Relaxed surfaces of NiAsSe (Pmn21)

Miller indices refer to the conventional cell with roughly a = 3.6 Å, b = 4.8 Å, c = 5.8 Å. A slab's termination, or an adsorbate's site, needn't be the most stable one. Unless it was free, the lattice is the bulk crystal's, which may come from another functional.

A (110) slab (10 As, 10 Ni and 10 Se atoms), relaxed in r2SCAN+rVV10:
30
Lattice="5.7909 0 0 0 6.0363 0 0 0 26.8295" pbc="T T F"
As 4.995 1.193 7.036
Se 3.656 4.104 7.015
Ni 2.98 0.299 7.751
Ni 5.753 3.277 7.755
Se 0.747 5.573 8.043
As 2.192 2.497 8.149
As 5.032 3.164 9.938
Se 3.64 0.106 10.002
Ni 2.891 2.379 10.5
Ni 0.016 5.323 10.529
Se 0.73 1.568 11.086
As 2.152 4.548 11.127
Se 3.614 2.293 12.84
As 5.04 5.343 12.799
Ni 5.786 1.481 13.43
Ni 2.891 4.548 13.399
As 2.145 0.686 14.03
Se 0.719 3.736 13.989
As 5.047 1.481 15.703
Se 3.625 4.461 15.743
Ni 2.911 0.705 16.3
Ni 5.787 3.65 16.329
Se 0.745 5.923 16.827
As 2.137 2.865 16.892
As 5.087 3.532 18.68
Se 3.643 0.456 18.787
Ni 2.857 2.752 19.075
Ni 0.084 5.73 19.078
Se 0.761 1.925 19.814
As 2.1 4.836 19.794

A (001) slab (6 As, 6 Ni and 6 Se atoms), relaxed in r2SCAN+rVV10 with the first 8 atoms held:
18
Lattice="3.6389 0 0 0 4.8162 0 0 0 29.9273" pbc="T T F"
Se 0 2.641 11.355
As 1.819 0.179 12.781
Ni 0 3.646 13.529
Se 1.819 2.175 14.251
As 0 4.637 15.676
Ni 1.819 1.17 16.424
Se 0 2.641 17.146
As 1.819 0.179 18.572
As 1.819 4.724 6.98
Ni 0 3.555 7.867
Se 1.819 2.055 8.271
As 0 4.647 9.904
Ni 1.819 1.187 10.657
Ni 0 3.631 19.309
Se 1.819 2.176 20.013
As 0 4.501 21.619
Ni 1.819 1.102 22.088
Se 0 2.385 23.006

A (010) slab (6 As, 6 Ni and 6 Se atoms), relaxed in r2SCAN+rVV10 with the first 6 atoms held:
18
Lattice="3.6389 0 0 0 5.7909 0 0 0 27.4377" pbc="T T F"
Ni 1.819 2.887 11.806
Se 1.819 5.06 12.812
Se 0 2.165 13.277
Ni 0 5.782 14.283
As 0 3.635 15.274
As 1.819 0.739 15.631
Se 0 1.867 8.091
Se 1.819 4.866 8.157
Ni 1.819 2.776 9.257
Ni 0 5.759 9.45
As 0 3.695 10.435
As 1.819 0.784 10.677
Ni 1.819 2.868 16.648
Se 1.819 5.052 17.554
Se 0 2.173 18.222
Ni 0 5.679 18.938
As 0 3.783 20.311
As 1.819 5.591 20.578

A (100) slab (16 As, 16 Ni and 16 Se atoms), relaxed in r2SCAN+rVV10:
48
Lattice="5.7909 0 0 0 9.6323 0 0 0 28.5357" pbc="T T F"
Se 0.787 7.534 7.201
As 4.978 9.369 7.333
Ni 2.904 8.409 7.598
Se 3.69 2.291 8.772
As 2.04 4.885 8.808
Se 3.644 6.7 8.816
As 2.146 0.405 8.873
Ni 5.74 1.171 8.982
Ni 0.086 6.043 8.971
Se 0.742 2.662 10.637
Ni 2.919 3.64 10.638
As 5.075 4.638 10.64
Ni 2.886 8.483 10.614
Se 0.751 7.495 10.694
As 5.022 9.407 10.66
As 2.147 0.181 12.441
Ni 0.002 1.169 12.424
Se 3.63 2.173 12.449
As 2.165 5.002 12.445
Se 3.625 6.998 12.431
Ni 0.019 6.001 12.453
Se 0.736 2.646 14.256
Ni 2.909 3.653 14.272
As 5.06 4.639 14.272
Se 0.736 7.462 14.28
Ni 2.909 8.469 14.264
As 5.06 9.455 14.263
As 2.165 0.186 16.091
Ni 0.019 1.185 16.083
Se 3.625 2.182 16.105
As 2.147 4.997 16.094
Ni 0.002 5.985 16.112
Se 3.63 6.989 16.087
Se 0.751 2.678 17.841
Ni 2.886 3.667 17.922
As 5.022 4.591 17.876
Se 0.742 7.479 17.899
Ni 2.919 8.457 17.897
As 5.075 9.454 17.896
Ni 0.086 1.227 19.564
Ni 5.74 5.987 19.554
As 2.04 0.069 19.728
Se 3.644 1.884 19.719
As 2.146 5.222 19.663
Se 3.69 7.107 19.763
Ni 2.904 3.593 20.937
As 4.978 4.553 21.203
Se 0.787 2.718 21.334
